Relaxed structures from a DFT study of an adlayer of atomic Mo on Mo(110)

They can include metastable forms and reference structures, such as a clean host or a free molecule. Learned potentials proposed many of the starting structures, and made any amorphous part.

A slab (Mo84), relaxed in rev-vdW-DF2 with the first 32 atoms held:
84
Lattice="10.9074 0 0 -3.6358 10.2836 0 0 0 22.5" pbc="T T F"
Mo 0 0 6
Mo 2.727 0 6
Mo 5.454 0 6
Mo 8.181 0 6
Mo -0.909 2.571 6
Mo 1.818 2.571 6
Mo 4.545 2.571 6
Mo 7.272 2.571 6
Mo -1.818 5.142 6
Mo 0.909 5.142 6
Mo 3.636 5.142 6
Mo 6.363 5.142 6
Mo -2.727 7.713 6
Mo 0 7.713 6
Mo 2.727 7.713 6
Mo 5.454 7.713 6
Mo 0.909 1.285 8.226
Mo 3.636 1.285 8.226
Mo 6.363 1.285 8.226
Mo 9.089 1.285 8.226
Mo 0 3.856 8.226
Mo 2.727 3.856 8.226
Mo 5.454 3.856 8.226
Mo 8.181 3.856 8.226
Mo -0.909 6.427 8.226
Mo 1.818 6.427 8.226
Mo 4.545 6.427 8.226
Mo 7.272 6.427 8.226
Mo -1.818 8.998 8.226
Mo 0.909 8.998 8.226
Mo 3.636 8.998 8.226
Mo 6.363 8.998 8.226
Mo 5.444 0.002 10.444
Mo 8.208 0.012 10.442
Mo 9.996 2.542 10.442
Mo 1.837 2.576 10.422
Mo 0.908 5.145 10.44
Mo 9.082 5.151 10.445
Mo -2.716 7.695 10.447
Mo 2.724 7.711 10.441
Mo 5.455 7.693 10.422
Mo -3.629 10.281 10.429
Mo -0.887 10.278 10.446
Mo 4.549 2.598 10.487
Mo 7.273 2.57 10.473
Mo 3.641 5.138 10.489
Mo 6.337 5.13 10.488
Mo 0 7.712 10.487
Mo 0.939 1.227 12.583
Mo 6.394 1.3 12.608
Mo 0.011 3.827 12.582
Mo 8.173 3.825 12.612
Mo 3.669 8.994 12.582
Mo 6.432 8.996 12.579
Mo 3.636 1.322 12.676
Mo 2.687 3.865 12.695
Mo -0.946 6.355 12.722
Mo 7.231 6.418 12.679
Mo 1.777 6.454 12.65
Mo 4.519 6.459 12.699
Mo -1.782 8.975 12.672
Mo 0.967 9.054 12.725
Mo 9.137 1.254 12.969
Mo 5.44 3.865 13.011
Mo -0.004 7.714 14.819
Mo 2.745 0.054 14.87
Mo 0.931 2.342 14.936
Mo 7.283 2.559 14.934
Mo 0.898 5.079 14.925
Mo 3.382 5.297 14.921
Mo 2.795 7.724 14.922
Mo 8.13 7.676 14.867
Mo 5.405 8.614 14.927
Mo -3.488 10.191 14.913
Mo 5.088 1.179 15.037
Mo -1.167 3.569 14.982
Mo 7.835 5.117 15.043
Mo 3.538 10.172 14.979
Mo 3.339 2.882 15.256
Mo 5.621 6.162 15.28
Mo 9.225 1.185 15.927
Mo 5.477 3.848 16.157
Mo -1.014 6.096 16.324
Mo 1.188 9.209 16.316

A slab (Mo84), relaxed in rev-vdW-DF2 with the first 32 atoms held:
84
Lattice="10.9074 0 0 -3.6358 10.2836 0 0 0 22.5" pbc="T T F"
Mo 0 0 6
Mo 2.727 0 6
Mo 5.454 0 6
Mo 8.181 0 6
Mo -0.909 2.571 6
Mo 1.818 2.571 6
Mo 4.545 2.571 6
Mo 7.272 2.571 6
Mo -1.818 5.142 6
Mo 0.909 5.142 6
Mo 3.636 5.142 6
Mo 6.363 5.142 6
Mo -2.727 7.713 6
Mo 0 7.713 6
Mo 2.727 7.713 6
Mo 5.454 7.713 6
Mo 0.909 1.285 8.226
Mo 3.636 1.285 8.226
Mo 6.363 1.285 8.226
Mo 9.089 1.285 8.226
Mo 0 3.856 8.226
Mo 2.727 3.856 8.226
Mo 5.454 3.856 8.226
Mo 8.181 3.856 8.226
Mo -0.909 6.427 8.226
Mo 1.818 6.427 8.226
Mo 4.545 6.427 8.226
Mo 7.272 6.427 8.226
Mo -1.818 8.998 8.226
Mo 0.909 8.998 8.226
Mo 3.636 8.998 8.226
Mo 6.363 8.998 8.226
Mo 0.013 0.009 10.437
Mo 8.21 0.01 10.441
Mo 9.995 2.548 10.442
Mo 1.836 2.572 10.424
Mo 0.904 5.144 10.44
Mo 9.075 5.156 10.447
Mo 2.724 7.703 10.442
Mo 5.454 7.695 10.422
Mo -0.885 10.274 10.439
Mo 1.817 10.276 10.437
Mo 4.553 2.596 10.48
Mo 7.273 2.572 10.477
Mo 3.641 5.132 10.492
Mo 6.336 5.133 10.49
Mo -2.72 7.698 10.451
Mo -0.001 7.709 10.485
Mo 0.952 1.254 12.601
Mo 3.651 1.3 12.644
Mo 6.402 1.286 12.602
Mo 0.007 3.833 12.579
Mo 8.165 3.831 12.62
Mo 1.777 6.447 12.649
Mo 3.669 8.977 12.58
Mo 6.434 9.008 12.573
Mo 2.687 3.85 12.684
Mo -0.959 6.368 12.722
Mo 4.509 6.439 12.713
Mo 7.211 6.422 12.686
Mo -1.784 8.979 12.664
Mo 0.966 9.049 12.729
Mo 9.144 1.267 12.974
Mo 5.436 3.858 13.052
Mo 0.001 7.732 14.817
Mo 2.71 0.037 14.887
Mo 7.289 2.513 14.937
Mo 0.819 5.148 14.93
Mo 3.31 5.184 14.942
Mo 2.814 7.641 14.906
Mo 8.119 7.664 14.886
Mo 5.46 8.557 14.906
Mo -3.491 10.227 14.899
Mo 5.151 1.102 15.028
Mo 0.863 2.445 14.981
Mo -1.245 3.655 14.992
Mo 3.564 10.087 14.975
Mo 3.288 2.666 15.149
Mo 7.768 5.142 15.057
Mo 5.514 6.123 15.32
Mo 9.218 1.172 15.896
Mo 5.496 3.82 16.099
Mo 1.15 9.264 16.323
Mo -1.079 6.19 16.352
